Relaxed crystal structures

Mg4In15Bi (P4/mmm), relaxed in r2SCAN+rVV10:
{"group": "P4/mmm", "cell": {"a": 4.571, "c": 23.561}, "sites": [["Mg", "2g", 0, 0, 0.2097], ["Mg", "2g", 0, 0, 0.4032], ["In", "1c", 0.5, 0.5, 0], ["In", "2e", 0, 0.5, 0.5], ["In", "2h", 0.5, 0.5, 0.2084], ["In", "2h", 0.5, 0.5, 0.4027], ["In", "4i", 0, 0.5, 0.1108], ["In", "4i", 0, 0.5, 0.3061], ["Bi", "1a", 0, 0, 0]]}

MgIn3Te4 (Pm-3m), relaxed in r2SCAN+rVV10:
{"group": "Pm-3m", "cell": {"a": 6.136}, "sites": [["Mg", "1a", 0, 0, 0], ["In", "3c", 0, 0.5, 0.5], ["Te", "1b", 0.5, 0.5, 0.5], ["Te", "3d", 0.5, 0, 0]]}

Rb2MgIn7 (P-4m2), relaxed in r2SCAN+rVV10:
{"group": "P-4m2", "cell": {"a": 4.872, "c": 12.68}, "sites": [["Mg", "1a", 0, 0, 0], ["In", "1b", 0.5, 0.5, 0], ["In", "1c", 0.5, 0.5, 0.5], ["In", "1d", 0, 0, 0.5], ["Rb", "2g", 0, 0.5, 0.7471], ["In", "2g", 0, 0.5, 0.1345], ["In", "2g", 0, 0.5, 0.3625]]}

MgIn3Te4 (I-42m), relaxed in r2SCAN+rVV10:
{"group": "I-42m", "cell": {"a": 8.101, "c": 7.249}, "sites": [["Mg", "2a", 0, 0, 0], ["In", "2b", 0, 0, 0.5], ["In", "4c", 0, 0.5, 0], ["Te", "8i", 0.1894, 0.1894, 0.2517]]}

MgIn2Te3 (R3m), relaxed in r2SCAN+rVV10:
{"group": "R3m", "cell": {"a": 4.43, "c": 33.732}, "sites": [["Mg", "3a", 0, 0, 0.3653], ["In", "3a", 0, 0, 0.8268], ["In", "3a", 0, 0, 0.5992], ["Te", "3a", 0, 0, -0.0014], ["Te", "3a", 0, 0, 0.4478], ["Te", "3a", 0, 0, 0.2109]]}

MgIn4Te4 (R-3m), relaxed in r2SCAN+rVV10:
{"group": "R-3m", "cell": {"a": 4.396, "c": 51.914}, "sites": [["Mg", "3a", 0, 0, 0], ["In", "6c", 0, 0, 0.7335], ["In", "6c", 0, 0, 0.473], ["Te", "6c", 0, 0, 0.3646], ["Te", "6c", 0, 0, 0.1134]]}

MgIn4Te4 (C2/m), relaxed in r2SCAN+rVV10:
{"group": "C2/m", "cell": {"a": 15.079, "b": 4.404, "c": 9.231, "beta": 109.68}, "sites": [["Mg", "2a", 0, 0, 0], ["In", "4i", 0.5313, 0, 0.3732], ["In", "4i", 0.789, 0, 0.2349], ["Te", "4i", 0.386, 0, 0.0759], ["Te", "4i", 0.1364, 0, 0.3217]]}

Mg2In4Te5 (P-6m2), relaxed in r2SCAN+rVV10:
{"group": "P-6m2", "cell": {"a": 4.311, "c": 21.565}, "sites": [["Te", "1a", 0, 0, 0], ["Mg", "2h", "1/3", "2/3", 0.0784], ["Te", "2i", "2/3", "1/3", 0.1544], ["In", "2g", 0, 0, 0.2429], ["Te", "2h", "1/3", "2/3", 0.3704], ["In", "2i", "2/3", "1/3", 0.4353]]}

Mg3In6Te8 (P-3m1), relaxed in r2SCAN+rVV10:
{"group": "P-3m1", "cell": {"a": 4.303, "c": 31.442}, "sites": [["Mg", "1a", 0, 0, 0], ["Mg", "2c", 0, 0, 0.1077], ["In", "2d", "1/3", "2/3", 0.2198], ["In", "2d", "2/3", "1/3", 0.3366], ["In", "2c", 0, 0, 0.4553], ["Te", "2d", "1/3", "2/3", 0.0536], ["Te", "2d", "2/3", "1/3", 0.16], ["Te", "2c", 0, 0, 0.2826], ["Te", "2d", "1/3", "2/3", 0.4084]]}

Mg3In7Te8 (R-3m), relaxed in r2SCAN+rVV10:
{"group": "R-3m", "cell": {"a": 4.31, "c": 103.719}, "sites": [["Mg", "3a", 0, 0, 0], ["Mg", "6c", 0, 0, 0.0326], ["In", "6c", 0, 0, 0.3998], ["In", "6c", 0, 0, 0.7697], ["In", "6c", 0, 0, 0.7973], ["In", "3b", 0, 0, 0.5], ["Te", "6c", 0, 0, 0.3495], ["Te", "6c", 0, 0, 0.7149], ["Te", "6c", 0, 0, 0.0889], ["Te", "6c", 0, 0, 0.1458]]}

Mg2In3Te4 (P-3m1), relaxed in r2SCAN+rVV10:
{"group": "P-3m1", "cell": {"a": 4.293, "c": 34.117}, "sites": [["Mg", "2d", "2/3", "1/3", 0.1319], ["Mg", "2d", "2/3", "1/3", 0.2312], ["In", "2d", "1/3", "2/3", 0.0278], ["In", "2d", "1/3", "2/3", 0.3353], ["In", "2c", 0, 0, 0.459], ["Te", "2c", 0, 0, 0.0813], ["Te", "2d", "1/3", "2/3", 0.1794], ["Te", "2c", 0, 0, 0.2775], ["Te", "2d", "2/3", "1/3", 0.4171]]}

MgIn4Te4 (R-3m), relaxed in r2SCAN+rVV10:
{"group": "R-3m", "cell": {"a": 4.339, "c": 101.115}, "sites": [["Mg", "6c", 0, 0, 0.0805], ["In", "6c", 0, 0, 0.6763], ["In", "6c", 0, 0, 0.3794], ["In", "6c", 0, 0, 0.7822], ["In", "6c", 0, 0, 0.4861], ["Te", "6c", 0, 0, 0.0266], ["Te", "6c", 0, 0, 0.7319], ["Te", "6c", 0, 0, 0.431], ["Te", "6c", 0, 0, 0.1388]]}

MgIn4Te4 (R-3m), relaxed in PBEsol:
{"group": "R-3m", "cell": {"a": 4.325, "c": 147.612}, "sites": [["Mg", "3a", 0, 0, 0], ["Mg", "6c", 0, 0, 0.1086], ["In", "6c", 0, 0, 0.6902], ["In", "6c", 0, 0, 0.3813], ["In", "6c", 0, 0, 0.7274], ["In", "6c", 0, 0, 0.4186], ["In", "6c", 0, 0, 0.7991], ["In", "6c", 0, 0, 0.4905], ["Te", "6c", 0, 0, 0.3443], ["Te", "6c", 0, 0, 0.036], ["Te", "6c", 0, 0, 0.0723], ["Te", "6c", 0, 0, 0.7649], ["Te", "6c", 0, 0, 0.4537], ["Te", "6c", 0, 0, 0.1474]]}

MgIn4Te4 (R-3m), relaxed in r2SCAN+rVV10:
{"group": "R-3m", "cell": {"a": 4.337, "c": 149.407}, "sites": [["Mg", "3a", 0, 0, 0], ["Mg", "6c", 0, 0, 0.1083], ["In", "6c", 0, 0, 0.6901], ["In", "6c", 0, 0, 0.3811], ["In", "6c", 0, 0, 0.7272], ["In", "6c", 0, 0, 0.4183], ["In", "6c", 0, 0, 0.7986], ["In", "6c", 0, 0, 0.4906], ["Te", "6c", 0, 0, 0.3443], ["Te", "6c", 0, 0, 0.0359], ["Te", "6c", 0, 0, 0.072], ["Te", "6c", 0, 0, 0.7646], ["Te", "6c", 0, 0, 0.4532], ["Te", "6c", 0, 0, 0.1479]]}

MgIn4Te4 (P-3m1), relaxed in r2SCAN+rVV10:
{"group": "P-3m1", "cell": {"a": 4.303, "c": 16.327}, "sites": [["Mg", "1a", 0, 0, 0], ["In", "2d", "2/3", "1/3", 0.2157], ["In", "2d", "1/3", "2/3", 0.4415], ["Te", "2d", "1/3", "2/3", 0.1009], ["Te", "2c", 0, 0, 0.3337]]}

MgIn4Te4 (P-3m1), relaxed in r2SCAN+rVV10:
{"group": "P-3m1", "cell": {"a": 4.295, "c": 32.764}, "sites": [["Mg", "2d", "1/3", "2/3", 0.0515], ["In", "2c", 0, 0, 0.1594], ["In", "2d", "2/3", "1/3", 0.2724], ["In", "2c", 0, 0, 0.331], ["In", "2d", "2/3", "1/3", 0.4444], ["Te", "1a", 0, 0, 0], ["Te", "2d", "2/3", "1/3", 0.1022], ["Te", "2d", "1/3", "2/3", 0.2201], ["Te", "2d", "1/3", "2/3", 0.3861], ["Te", "1b", 0, 0, 0.5]]}
